Relaxed structures from a DFT study of the bcc Mo(110) / 7.1 Cl atoms per nm² / bcc W(110) junction

They can include metastable forms and reference structures, such as a clean host or a free molecule. Learned potentials proposed many of the starting structures, and made any amorphous part.

The stack (Cl4Mo43W41), relaxed in r2SCAN under constraints:
88
Lattice="7.7401 0 0 2.58 7.2974 0 0 0 36" pbc="T T F"
Mo 3.87 0 6.5
Mo 1.29 0.912 6.5
Mo 6.45 1.824 6.5
Mo 3.87 2.737 6.5
Mo 1.29 3.649 6.5
Mo 6.45 4.561 6.5
Mo 3.87 5.473 6.5
Mo 9.03 6.385 6.5
Mo 0 0 8.722
Mo 5.16 0.912 8.722
Mo 2.58 1.824 8.722
Mo 7.74 2.737 8.722
Mo 5.16 3.649 8.722
Mo 2.58 4.561 8.722
Mo 7.74 5.473 8.722
Mo 5.16 6.385 8.722
Mo 1.291 0.914 10.937
Mo 6.447 1.814 10.941
Mo 3.847 2.72 10.941
Mo 6.437 4.55 10.945
Mo 3.859 5.474 10.941
Mo 9.026 6.382 10.945
Mo 9.023 3.65 10.955
Mo 6.451 7.291 10.957
Mo 0.019 0.015 13.129
Mo 2.572 1.817 13.096
Mo 7.743 2.786 13.122
Mo 5.182 3.663 13.087
Mo 5.21 6.37 13.118
Mo 5.22 0.921 13.164
Mo 2.608 4.613 13.161
Mo 7.738 5.467 13.154
Cl 0.446 0.299 15.476
Cl 2.739 1.928 15.469
Cl 5.663 2.046 15.503
Mo 8.87 3.727 15.468
Mo 6.399 4.52 15.475
Cl 3.827 4.638 15.469
Mo 8.823 6.233 15.465
Mo 6.474 7.107 15.472
Mo 5.202 0.894 17.782
Mo 2.563 1.803 17.848
Mo 7.732 2.76 17.82
Mo 5.173 3.648 17.847
Mo 2.587 4.594 17.779
W 7.73 5.454 17.776
Mo 5.189 6.356 17.822
Mo 2.592 7.293 17.814
W 1.279 0.894 20.017
W 6.437 1.797 20.01
W 3.843 2.706 20.01
W 9.011 3.634 19.995
W 6.428 4.534 20.011
W 3.85 5.455 20.01
W 9.015 6.364 20.012
W 6.44 7.27 19.996
W 2.568 1.806 22.247
W 5.149 0.895 22.254
W 7.727 2.716 22.254
W 5.147 3.629 22.253
W 2.57 4.542 22.254
W 7.727 5.453 22.253
W 5.146 6.366 22.253
W 10.307 7.278 22.259
W 1.272 0.888 24.5
W 6.432 1.801 24.497
W 3.853 2.713 24.501
W 9.013 3.624 24.496
W 6.434 4.539 24.498
W 3.853 5.449 24.497
W 9.011 6.36 24.5
W 6.431 7.274 24.496
W 5.143 0.89 26.748
W 2.563 1.802 26.748
W 7.723 2.714 26.748
W 5.143 3.626 26.748
W 2.563 4.538 26.748
W 7.723 5.451 26.748
W 5.143 6.363 26.748
W 10.303 7.275 26.748
W 1.273 0.89 28.994
W 6.433 1.802 28.994
W 3.853 2.714 28.994
W 9.013 3.626 28.994
W 6.433 4.538 28.994
W 3.853 5.451 28.994
W 9.013 6.363 28.994
W 6.433 7.275 28.994

The stack (Cl4Mo43W41), relaxed in r2SCAN under constraints:
88
Lattice="7.7401 0 0 2.58 7.2974 0 0 0 36" pbc="T T F"
Mo 3.87 0 6.5
Mo 1.29 0.912 6.5
Mo 6.45 1.824 6.5
Mo 3.87 2.737 6.5
Mo 1.29 3.649 6.5
Mo 6.45 4.561 6.5
Mo 3.87 5.473 6.5
Mo 9.03 6.385 6.5
Mo 0 0 8.722
Mo 5.16 0.912 8.722
Mo 2.58 1.824 8.722
Mo 7.74 2.737 8.722
Mo 5.16 3.649 8.722
Mo 2.58 4.561 8.722
Mo 7.74 5.473 8.722
Mo 5.16 6.385 8.722
Mo 1.296 0.92 10.946
Mo 6.462 1.815 10.94
Mo 3.854 2.721 10.946
Mo 3.865 5.482 10.93
Mo 9.03 6.382 10.935
Mo 6.448 7.284 10.95
Mo 1.293 3.655 10.969
Mo 6.439 4.547 10.956
Mo 5.21 0.874 13.105
Mo 2.576 1.839 13.115
Mo 5.146 3.711 13.07
Mo 2.589 4.614 13.148
Mo 5.216 6.375 13.126
Mo 2.635 7.26 13.139
Mo 7.746 2.771 13.162
Mo 7.75 5.479 13.166
Cl 5.842 2.253 15.035
Cl 0.523 0.391 15.498
Cl 2.897 2.081 15.488
Mo 8.929 3.808 15.519
Mo 6.486 4.639 15.504
Mo 8.877 6.317 15.495
Mo 6.529 7.198 15.5
Cl 4.012 4.768 15.892
Mo 7.694 0.116 17.845
Mo 5.184 0.964 17.841
W 7.724 5.536 17.817
Mo 5.171 6.44 17.84
Mo 2.569 1.881 17.872
Mo 7.719 2.845 17.854
Mo 5.183 3.681 17.902
Mo 2.542 4.681 17.868
W 3.85 0.058 20.027
W 8.992 3.713 20.049
W 1.269 0.978 20.05
W 6.427 1.881 20.062
W 3.829 2.792 20.05
W 6.414 4.616 20.05
W 3.838 5.545 20.053
W 9.003 6.447 20.064
W 7.716 0.062 22.303
W 5.134 0.977 22.299
W 2.555 1.884 22.292
W 7.712 2.796 22.299
W 5.133 3.712 22.299
W 2.557 4.622 22.302
W 7.713 5.537 22.299
W 5.133 6.448 22.299
W 3.84 0.06 24.543
W 1.261 0.972 24.545
W 6.421 1.884 24.542
W 3.842 2.796 24.547
W 9.002 3.708 24.542
W 6.423 4.622 24.544
W 3.842 5.533 24.543
W 9 6.445 24.545
W 7.712 0.06 26.794
W 5.132 0.973 26.794
W 2.552 1.885 26.794
W 7.712 2.797 26.794
W 5.132 3.709 26.794
W 2.552 4.621 26.794
W 7.712 5.533 26.794
W 5.132 6.446 26.794
W 3.842 0.06 29.04
W 1.262 0.973 29.04
W 6.422 1.885 29.04
W 3.842 2.797 29.04
W 9.002 3.709 29.04
W 6.422 4.621 29.04
W 3.842 5.533 29.04
W 9.002 6.446 29.04

The stack (Cl4Mo43W41), relaxed in r2SCAN under constraints:
88
Lattice="7.7401 0 0 2.58 7.2974 0 0 0 36" pbc="T T F"
Mo 3.87 0 6.5
Mo 1.29 0.912 6.5
Mo 6.45 1.824 6.5
Mo 3.87 2.737 6.5
Mo 1.29 3.649 6.5
Mo 6.45 4.561 6.5
Mo 3.87 5.473 6.5
Mo 9.03 6.385 6.5
Mo 0 0 8.722
Mo 5.16 0.912 8.722
Mo 2.58 1.824 8.722
Mo 7.74 2.737 8.722
Mo 5.16 3.649 8.722
Mo 2.58 4.561 8.722
Mo 7.74 5.473 8.722
Mo 5.16 6.385 8.722
Mo 1.314 0.93 10.94
Mo 6.454 1.836 10.941
Mo 3.869 2.735 10.937
Mo 6.454 4.564 10.944
Mo 3.882 5.473 10.941
Mo 9.044 6.396 10.945
Mo 3.877 -0.001 10.956
Mo 9.029 3.656 10.957
Mo 5.157 0.864 13.122
Mo 2.588 1.833 13.096
Mo 5.141 3.635 13.129
Mo 2.53 4.577 13.117
Mo 10.299 7.284 13.086
Mo 7.681 2.728 13.162
Mo 7.743 5.48 13.153
Mo 5.132 6.334 13.161
Cl 7.239 1.605 15.502
Cl 2.423 1.721 15.468
Cl 4.716 3.351 15.475
Mo 9.007 3.84 15.471
Mo 6.659 4.714 15.465
Cl 3.915 6.31 15.472
Mo 9.083 6.426 15.474
Mo 6.612 7.219 15.468
Mo 7.729 0 17.847
Mo 5.171 0.889 17.82
Mo 2.599 1.846 17.848
Mo 7.7 2.755 17.781
Mo 5.15 3.653 17.814
Mo 2.553 4.59 17.822
W 7.752 5.492 17.776
Mo 5.155 6.352 17.779
W 3.892 0.015 19.995
W 1.32 0.943 20.01
W 6.466 1.852 20.01
W 3.884 2.755 20.016
W 1.303 3.676 19.996
W 6.468 4.582 20.012
W 3.893 5.491 20.009
W 9.055 6.412 20.011
W 2.594 1.843 22.247
W 0.016 0.02 22.253
W 5.176 0.933 22.254
W 7.754 2.753 22.254
W 5.176 3.668 22.259
W 2.597 4.58 22.253
W 7.756 5.493 22.253
W 5.173 6.404 22.254
W 3.89 0.024 24.496
W 1.31 0.934 24.502
W 6.471 1.846 24.497
W 3.891 2.759 24.5
W 1.312 3.671 24.496
W 6.472 4.584 24.5
W 3.89 5.496 24.497
W 9.049 6.406 24.498
W 0.019 0.022 26.749
W 5.179 0.934 26.749
W 2.599 1.846 26.749
W 7.759 2.759 26.749
W 5.179 3.671 26.749
W 2.599 4.583 26.749
W 7.759 5.495 26.749
W 5.179 6.407 26.749
W 3.889 0.022 28.995
W 1.309 0.934 28.995
W 6.469 1.846 28.995
W 3.889 2.759 28.995
W 1.309 3.671 28.995
W 6.469 4.583 28.995
W 3.889 5.495 28.995
W 9.049 6.407 28.995

The stack (Cl4Mo44W40), relaxed in r2SCAN under constraints:
88
Lattice="7.7401 0 0 2.58 7.2974 0 0 0 36" pbc="T T F"
Mo 3.87 0 6.5
Mo 1.29 0.912 6.5
Mo 6.45 1.824 6.5
Mo 3.87 2.737 6.5
Mo 1.29 3.649 6.5
Mo 6.45 4.561 6.5
Mo 3.87 5.473 6.5
Mo 9.03 6.385 6.5
Mo 0 0 8.722
Mo 5.16 0.912 8.722
Mo 2.58 1.824 8.722
Mo 7.74 2.737 8.722
Mo 5.16 3.649 8.722
Mo 2.58 4.561 8.722
Mo 7.74 5.473 8.722
Mo 5.16 6.385 8.722
Mo 1.297 0.919 10.946
Mo 6.462 1.815 10.94
Mo 3.853 2.721 10.946
Mo 3.865 5.482 10.93
Mo 9.029 6.383 10.935
Mo 6.448 7.285 10.95
Mo 1.293 3.654 10.969
Mo 6.438 4.547 10.956
Mo 5.211 0.874 13.107
Mo 2.577 1.838 13.115
Mo 5.145 3.709 13.072
Mo 2.589 4.616 13.146
Mo 5.215 6.374 13.128
Mo 2.634 7.261 13.14
Mo 7.747 2.773 13.159
Mo 7.749 5.478 13.165
Cl 5.83 2.252 15.046
Cl 0.517 0.394 15.498
Cl 2.894 2.083 15.491
Mo 8.927 3.809 15.513
Mo 6.491 4.635 15.495
Mo 8.871 6.315 15.496
Mo 6.525 7.196 15.49
Cl 4.019 4.778 15.918
Mo 7.69 0.117 17.847
Mo 5.18 0.958 17.843
Mo 7.72 5.533 17.82
Mo 5.164 6.434 17.838
Mo 2.563 1.876 17.875
Mo 7.712 2.846 17.857
Mo 5.177 3.672 17.904
Mo 2.531 4.68 17.874
W 3.844 0.055 20.03
W 6.408 4.613 20.049
W 1.263 0.975 20.051
W 6.422 1.877 20.063
W 3.823 2.789 20.051
W 8.986 3.71 20.052
W 3.833 5.542 20.053
W 8.996 6.443 20.064
W 7.709 0.058 22.303
W 5.128 0.973 22.3
W 2.549 1.88 22.295
W 7.706 2.793 22.299
W 5.127 3.709 22.299
W 2.55 4.619 22.302
W 7.707 5.534 22.299
W 5.128 6.445 22.299
W 3.834 0.056 24.544
W 1.255 0.969 24.545
W 6.415 1.881 24.543
W 3.836 2.793 24.547
W 8.996 3.704 24.543
W 6.417 4.618 24.545
W 3.836 5.53 24.544
W 8.994 6.441 24.545
W 7.706 0.057 26.795
W 5.126 0.969 26.795
W 2.546 1.881 26.795
W 7.706 2.793 26.795
W 5.126 3.706 26.795
W 2.546 4.618 26.795
W 7.706 5.53 26.795
W 5.126 6.442 26.795
W 3.836 0.057 29.041
W 1.256 0.969 29.041
W 6.416 1.881 29.041
W 3.836 2.793 29.041
W 8.996 3.706 29.041
W 6.416 4.618 29.041
W 3.836 5.53 29.041
W 8.996 6.442 29.041

The stack (Cl4Mo43W41), relaxed in r2SCAN under constraints:
88
Lattice="7.7401 0 0 2.58 7.2974 0 0 0 36" pbc="T T F"
Mo 3.87 0 6.5
Mo 1.29 0.912 6.5
Mo 6.45 1.824 6.5
Mo 3.87 2.737 6.5
Mo 1.29 3.649 6.5
Mo 6.45 4.561 6.5
Mo 3.87 5.473 6.5
Mo 9.03 6.385 6.5
Mo 0 0 8.722
Mo 5.16 0.912 8.722
Mo 2.58 1.824 8.722
Mo 7.74 2.737 8.722
Mo 5.16 3.649 8.722
Mo 2.58 4.561 8.722
Mo 7.74 5.473 8.722
Mo 5.16 6.385 8.722
Mo 3.863 0.019 10.914
Mo 1.284 0.887 10.945
Mo 3.862 2.74 10.946
Mo 1.3 3.641 10.937
Mo 3.864 5.461 10.95
Mo 9.028 6.377 10.947
Mo 6.455 1.843 10.968
Mo 6.455 4.575 10.958
Mo 7.686 5.531 13.043
Mo 5.16 0.901 13.132
Mo 2.566 1.799 13.148
Mo 7.789 2.644 13.111
Mo 7.72 0.002 13.176
Mo 5.108 3.653 13.24
Mo 2.598 4.559 13.182
Mo 5.135 6.418 13.176
Cl 6.868 4.048 14.876
Mo 3.815 0.132 15.382
Mo 1.31 0.859 15.43
Mo 6.458 1.723 15.415
Mo 3.958 5.649 15.43
Mo 3.755 2.632 15.468
Cl 1.946 4.22 15.545
Cl 8.611 6.763 16.097
Cl 7.077 4.803 17.621
Mo 5.17 6.341 17.735
Mo 5.115 0.868 17.846
W 2.575 1.669 17.812
Mo 5.064 3.458 17.755
Mo 2.618 7.215 17.757
Mo 7.821 2.495 17.873
Mo 2.695 4.384 17.861
W 1.362 0.802 20.049
W 6.527 1.732 20.013
W 3.959 2.656 20.042
W 6.547 4.505 19.995
W 3.939 5.386 20.011
W 9.1 6.296 20.032
W 6.527 7.24 20.043
W 1.394 3.558 20.051
W 5.224 0.828 22.28
W 2.643 1.73 22.286
W 7.805 2.648 22.267
W 5.236 3.563 22.268
W 2.655 4.467 22.276
W 7.808 5.38 22.265
W 5.232 6.289 22.269
W 2.638 7.204 22.261
W 1.363 0.825 24.513
W 6.523 1.735 24.514
W 3.944 2.651 24.52
W 1.361 3.562 24.519
W 6.526 4.474 24.513
W 3.942 5.387 24.512
W 9.104 6.297 24.514
W 6.522 7.207 24.515
W 5.23 0.822 26.766
W 2.65 1.735 26.766
W 7.81 2.647 26.766
W 5.23 3.559 26.766
W 2.65 4.471 26.766
W 7.81 5.383 26.766
W 5.23 6.296 26.766
W 2.65 7.208 26.766
W 1.36 0.822 29.012
W 6.52 1.735 29.012
W 3.94 2.647 29.012
W 1.36 3.559 29.012
W 6.52 4.471 29.012
W 3.94 5.383 29.012
W 9.1 6.296 29.012
W 6.52 7.208 29.012

The stack (Cl4Mo43W41), relaxed in r2SCAN under constraints:
88
Lattice="7.7401 0 0 2.58 7.2974 0 0 0 36" pbc="T T F"
Mo 3.87 0 6.5
Mo 1.29 0.912 6.5
Mo 6.45 1.824 6.5
Mo 3.87 2.737 6.5
Mo 1.29 3.649 6.5
Mo 6.45 4.561 6.5
Mo 3.87 5.473 6.5
Mo 9.03 6.385 6.5
Mo 0 0 8.722
Mo 5.16 0.912 8.722
Mo 2.58 1.824 8.722
Mo 7.74 2.737 8.722
Mo 5.16 3.649 8.722
Mo 2.58 4.561 8.722
Mo 7.74 5.473 8.722
Mo 5.16 6.385 8.722
Mo 1.3 0.916 10.948
Mo 6.46 1.815 10.924
Mo 3.849 2.727 10.947
Mo 9.016 3.65 10.949
Mo 3.868 5.487 10.941
Mo 9.026 6.385 10.933
Mo 3.881 0.002 10.967
Mo 6.432 4.555 10.957
Mo 7.715 0.07 13.135
Mo 5.213 0.899 13.141
Mo 2.596 1.817 13.114
Mo 7.749 2.793 13.131
Mo 5.223 3.604 13.064
Mo 2.551 4.625 13.1
Mo 7.75 5.482 13.173
Mo 5.193 6.379 13.168
Cl 4.109 4.782 14.974
Cl 0.557 0.372 15.489
Cl 2.968 2.057 15.492
Mo 8.977 3.756 15.498
Mo 6.557 4.572 15.524
Mo 8.931 6.258 15.508
Mo 6.583 7.149 15.574
Cl 5.867 2.201 15.923
Mo 7.833 5.421 17.84
Mo 5.292 0.821 17.884
Mo 2.663 1.772 17.882
Mo 7.832 2.718 17.853
Mo 5.224 3.642 17.921
Mo 2.682 4.562 17.852
W 5.298 6.319 17.873
Mo 2.716 7.201 17.85
W 1.376 3.596 20.044
W 1.381 0.857 20.064
W 6.547 1.757 20.068
W 3.946 2.668 20.067
W 6.528 4.495 20.064
W 3.952 5.419 20.079
W 9.116 6.327 20.077
W 6.538 7.23 20.071
W 5.249 0.857 22.318
W 2.665 1.769 22.31
W 7.828 2.678 22.313
W 5.249 3.589 22.315
W 2.668 4.502 22.315
W 7.829 5.413 22.315
W 5.244 6.327 22.316
W 2.667 7.241 22.319
W 1.373 0.854 24.56
W 6.534 1.766 24.56
W 3.954 2.679 24.562
W 1.373 3.589 24.56
W 6.535 4.504 24.56
W 3.953 5.414 24.559
W 9.113 6.326 24.56
W 6.533 7.239 24.559
W 5.245 0.854 26.81
W 2.665 1.766 26.81
W 7.825 2.678 26.81
W 5.245 3.59 26.81
W 2.665 4.503 26.81
W 7.825 5.415 26.81
W 5.245 6.327 26.81
W 2.665 7.239 26.81
W 1.375 0.854 29.056
W 6.535 1.766 29.056
W 3.955 2.678 29.056
W 1.375 3.59 29.056
W 6.535 4.503 29.056
W 3.955 5.415 29.056
W 9.115 6.327 29.056
W 6.535 7.239 29.056

The stack (Cl4Mo45W40), relaxed in r2SCAN under constraints:
89
Lattice="7.7401 0 0 2.58 7.2974 0 0 0 36" pbc="T T F"
Mo 3.87 0 6.5
Mo 1.29 0.912 6.5
Mo 6.45 1.824 6.5
Mo 3.87 2.737 6.5
Mo 1.29 3.649 6.5
Mo 6.45 4.561 6.5
Mo 3.87 5.473 6.5
Mo 9.03 6.385 6.5
Mo 0 0 8.722
Mo 5.16 0.912 8.722
Mo 2.58 1.824 8.722
Mo 7.74 2.737 8.722
Mo 5.16 3.649 8.722
Mo 2.58 4.561 8.722
Mo 7.74 5.473 8.722
Mo 5.16 6.385 8.722
Mo 6.441 1.814 10.941
Mo 1.293 3.657 10.928
Mo 6.447 4.552 10.928
Mo 9.039 6.396 10.94
Mo 1.292 0.924 10.951
Mo 3.853 2.731 10.958
Mo 3.888 5.478 10.957
Mo 6.449 7.286 10.951
Mo 7.74 0.013 13.124
Mo 5.161 0.898 13.126
Mo 2.552 1.864 13.103
Mo 7.706 2.777 13.145
Mo 7.773 5.433 13.144
Mo 5.188 6.345 13.104
Mo 5.167 3.618 13.162
Mo 2.573 4.592 13.162
Cl 4.869 0.367 15.541
Cl 0.289 0.551 15.54
Cl 2.808 1.93 15.543
Mo 8.915 3.597 15.549
Mo 3.869 4.108 15.541
Mo 6.563 4.618 15.548
Mo 9.11 5.997 15.548
Cl 4.93 6.286 15.542
Mo 6.368 2.219 15.554
Mo 7.706 2.776 17.941
Mo 5.164 3.631 17.925
Mo 2.572 4.589 17.924
Mo 7.771 5.444 17.941
Mo 7.736 0.017 17.957
Mo 5.159 0.907 17.958
Mo 2.552 1.863 17.985
Mo 5.184 6.357 17.985
W 1.289 0.929 20.148
W 3.858 2.74 20.143
W 3.878 5.481 20.143
W 6.447 7.291 20.148
W 6.442 1.824 20.158
W 9.028 3.662 20.167
W 6.448 4.559 20.167
W 9.035 6.396 20.157
W 7.739 0.003 22.398
W 5.157 0.92 22.398
W 2.582 1.826 22.399
W 7.741 2.739 22.402
W 5.159 3.656 22.399
W 2.577 4.564 22.399
W 7.736 5.481 22.402
W 5.154 6.394 22.399
W 3.869 0.004 24.645
W 1.287 0.919 24.645
W 6.448 1.83 24.645
W 3.868 2.742 24.646
W 9.028 3.655 24.644
W 6.448 4.566 24.644
W 3.868 5.478 24.646
W 9.029 6.39 24.645
W 7.738 0.005 26.895
W 5.158 0.918 26.895
W 2.578 1.83 26.895
W 7.738 2.742 26.895
W 5.158 3.654 26.895
W 2.578 4.566 26.895
W 7.738 5.479 26.895
W 5.158 6.391 26.895
W 3.868 0.005 29.141
W 1.288 0.918 29.141
W 6.448 1.83 29.141
W 3.868 2.742 29.141
W 9.028 3.654 29.141
W 6.448 4.566 29.141
W 3.868 5.479 29.141
W 9.028 6.391 29.141

The stack (Cl4Mo44W41), relaxed in r2SCAN under constraints:
89
Lattice="7.7401 0 0 2.58 7.2974 0 0 0 36" pbc="T T F"
Mo 3.87 0 6.5
Mo 1.29 0.912 6.5
Mo 6.45 1.824 6.5
Mo 3.87 2.737 6.5
Mo 1.29 3.649 6.5
Mo 6.45 4.561 6.5
Mo 3.87 5.473 6.5
Mo 9.03 6.385 6.5
Mo 0 0 8.722
Mo 5.16 0.912 8.722
Mo 2.58 1.824 8.722
Mo 7.74 2.737 8.722
Mo 5.16 3.649 8.722
Mo 2.58 4.561 8.722
Mo 7.74 5.473 8.722
Mo 5.16 6.385 8.722
Mo 1.292 0.92 10.928
Mo 6.447 1.816 10.928
Mo 1.299 3.66 10.94
Mo 9.021 6.375 10.942
Mo 3.888 2.741 10.957
Mo 6.449 4.549 10.95
Mo 3.872 5.485 10.95
Mo 6.433 7.292 10.957
Mo 7.706 0.041 13.147
Mo 7.774 2.697 13.144
Mo 5.189 3.609 13.103
Mo 2.582 4.573 13.121
Mo 7.742 5.459 13.127
Mo 5.132 6.425 13.101
Mo 5.167 0.882 13.163
Mo 2.572 1.855 13.162
Mo 3.867 1.367 15.541
Mo 6.56 1.888 15.546
Mo 1.375 3.257 15.546
Cl 4.926 3.552 15.539
Cl 7.452 4.927 15.545
Cl 2.865 5.115 15.535
Cl 5.385 6.486 15.538
Mo 1.174 0.86 15.562
Mo 8.946 6.784 15.57
Mo 7.697 0.065 17.945
Mo 5.153 0.919 17.932
W 2.559 1.876 17.923
Mo 7.756 2.735 17.941
Mo 5.167 3.643 17.989
Mo 2.559 4.608 17.954
Mo 7.723 5.499 17.962
Mo 5.12 6.451 17.98
W 3.846 0.03 20.145
W 3.865 2.771 20.148
W 6.433 4.58 20.149
W 1.276 0.95 20.171
W 6.436 1.849 20.171
W 9.023 3.685 20.157
W 3.857 5.516 20.15
W 9.009 6.411 20.162
W 7.728 0.028 22.405
W 5.147 0.945 22.402
W 2.564 1.853 22.403
W 7.724 2.771 22.405
W 5.142 3.683 22.402
W 2.567 4.59 22.401
W 7.725 5.506 22.399
W 5.149 6.412 22.402
W 3.856 0.031 24.649
W 1.276 0.943 24.647
W 6.436 1.855 24.646
W 3.856 2.767 24.65
W 9.016 3.68 24.648
W 6.436 4.591 24.649
W 3.855 5.505 24.647
W 9.015 6.416 24.648
W 7.726 0.031 26.898
W 5.146 0.943 26.898
W 2.566 1.855 26.898
W 7.726 2.767 26.898
W 5.146 3.68 26.898
W 2.566 4.592 26.898
W 7.726 5.504 26.898
W 5.146 6.416 26.898
W 3.856 0.031 29.144
W 1.276 0.943 29.144
W 6.436 1.855 29.144
W 3.856 2.767 29.144
W 9.016 3.68 29.144
W 6.436 4.592 29.144
W 3.856 5.504 29.144
W 9.016 6.416 29.144

The stack (Cl4Mo43W42), relaxed in r2SCAN under constraints:
89
Lattice="7.7401 0 0 2.58 7.2974 0 0 0 36" pbc="T T F"
Mo 3.87 0 6.5
Mo 1.29 0.912 6.5
Mo 6.45 1.824 6.5
Mo 3.87 2.737 6.5
Mo 1.29 3.649 6.5
Mo 6.45 4.561 6.5
Mo 3.87 5.473 6.5
Mo 9.03 6.385 6.5
Mo 0 0 8.722
Mo 5.16 0.912 8.722
Mo 2.58 1.824 8.722
Mo 7.74 2.737 8.722
Mo 5.16 3.649 8.722
Mo 2.58 4.561 8.722
Mo 7.74 5.473 8.722
Mo 5.16 6.385 8.722
Mo 6.442 1.825 10.927
Mo 3.859 2.732 10.938
Mo 1.302 3.655 10.944
Mo 6.462 4.561 10.928
Mo 1.277 0.915 10.953
Mo 3.881 5.469 10.953
Mo 9.04 6.4 10.958
Mo 6.441 7.281 10.955
Mo 7.712 0.041 13.099
Mo 2.573 1.821 13.111
Mo 5.187 3.604 13.145
Mo 2.59 4.555 13.128
Mo 5.186 6.341 13.103
Mo 5.136 0.928 13.162
Mo 7.711 2.788 13.152
Mo 7.764 5.458 13.165
Cl 1.96 1.746 15.514
Mo 4.206 2.53 15.527
Mo 6.346 4.486 15.55
Cl 5.321 6.58 15.538
Mo 7.736 6.85 15.541
Cl 10.144 7.126 15.54
Mo 6.531 1.924 15.571
Mo 8.677 3.863 15.599
Cl 3.181 4.654 15.551
W 5.091 0.976 17.921
Mo 2.504 1.895 17.948
W 7.66 2.824 17.947
Mo 5.121 3.659 17.935
Mo 7.698 5.517 17.939
Mo 7.657 0.094 17.975
Mo 2.516 4.621 17.969
Mo 5.13 6.407 17.992
W 3.803 0.046 20.149
W 3.822 5.525 20.149
W 1.222 0.971 20.15
W 6.382 1.88 20.175
W 3.805 2.785 20.155
W 8.978 3.708 20.168
W 6.397 4.612 20.173
W 8.975 6.449 20.152
W 7.685 0.049 22.405
W 5.102 0.967 22.405
W 2.524 1.877 22.403
W 7.683 2.787 22.408
W 5.099 3.706 22.407
W 2.52 4.616 22.402
W 7.679 5.527 22.404
W 5.098 6.443 22.403
W 6.391 1.878 24.649
W 3.811 2.79 24.65
W 6.392 4.615 24.648
W 3.811 0.053 24.652
W 1.231 0.967 24.65
W 8.971 3.703 24.65
W 3.812 5.526 24.652
W 8.971 6.439 24.651
W 7.682 0.053 26.901
W 5.102 0.966 26.901
W 2.522 1.878 26.901
W 7.682 2.79 26.901
W 5.102 3.702 26.901
W 2.522 4.614 26.901
W 7.682 5.527 26.901
W 5.102 6.439 26.901
W 3.812 0.053 29.147
W 1.231 0.966 29.147
W 6.392 1.878 29.147
W 3.812 2.79 29.147
W 8.972 3.702 29.147
W 6.392 4.614 29.147
W 3.812 5.527 29.147
W 8.972 6.439 29.147

The stack (Cl4Mo43W41), relaxed in r2SCAN under constraints:
88
Lattice="7.7401 0 0 2.58 7.2974 0 0 0 36" pbc="T T F"
Mo 3.87 0 6.5
Mo 1.29 0.912 6.5
Mo 6.45 1.824 6.5
Mo 3.87 2.737 6.5
Mo 1.29 3.649 6.5
Mo 6.45 4.561 6.5
Mo 3.87 5.473 6.5
Mo 9.03 6.385 6.5
Mo 0 0 8.722
Mo 5.16 0.912 8.722
Mo 2.58 1.824 8.722
Mo 7.74 2.737 8.722
Mo 5.16 3.649 8.722
Mo 2.58 4.561 8.722
Mo 7.74 5.473 8.722
Mo 5.16 6.385 8.722
Mo 1.285 0.908 10.945
Mo 3.871 2.738 10.936
Mo 1.286 3.638 10.94
Mo 6.426 4.544 10.943
Mo 9.016 6.374 10.946
Mo 6.438 7.296 10.94
Mo 6.449 1.815 10.954
Mo 3.861 5.474 10.956
Mo 5.212 0.899 13.118
Mo 2.607 1.84 13.124
Mo 5.152 3.643 13.094
Mo 2.586 4.613 13.123
Mo 7.763 5.491 13.092
Mo 7.801 2.743 13.157
Mo 5.188 6.442 13.163
Mo 10.318 7.295 13.159
Cl 8.236 3.873 15.417
Mo 1.078 0.769 15.479
Mo 6.476 1.645 15.484
Cl 3.021 2.133 15.472
Cl 5.311 3.759 15.472
Mo 3.71 5.566 15.488
Mo 8.974 6.353 15.492
Cl 6.392 6.472 15.459
Mo 0.004 0.013 17.793
Mo 5.208 0.915 17.831
Mo 2.609 1.861 17.82
Mo 7.801 2.764 17.79
Mo 2.586 4.623 17.831
Mo 5.193 6.45 17.792
Mo 5.173 3.67 17.857
W 7.772 5.507 17.882
W 3.868 0.023 20.023
W 1.295 0.929 20.02
W 6.46 1.838 20.008
W 3.879 2.756 20.026
W 1.297 3.658 20.023
W 6.443 4.57 20.032
W 3.873 5.496 20.011
W 9.031 6.399 20.028
W 0.008 0.02 22.267
W 5.166 0.933 22.267
W 2.587 1.844 22.271
W 7.75 2.757 22.267
W 5.168 3.668 22.262
W 2.588 4.579 22.267
W 7.748 5.493 22.269
W 5.17 6.407 22.268
W 3.873 0.016 24.511
W 1.292 0.927 24.514
W 6.452 1.841 24.51
W 3.873 2.752 24.513
W 9.033 3.665 24.511
W 6.454 4.577 24.515
W 3.874 5.488 24.51
W 9.035 6.403 24.512
W 7.744 0.017 26.762
W 5.164 0.93 26.762
W 2.584 1.842 26.762
W 7.744 2.754 26.762
W 5.164 3.666 26.762
W 2.584 4.578 26.762
W 7.744 5.491 26.762
W 5.164 6.403 26.762
W 3.874 0.017 29.008
W 1.294 0.93 29.008
W 6.454 1.842 29.008
W 3.874 2.754 29.008
W 9.034 3.666 29.008
W 6.454 4.578 29.008
W 3.874 5.491 29.008
W 9.034 6.403 29.008
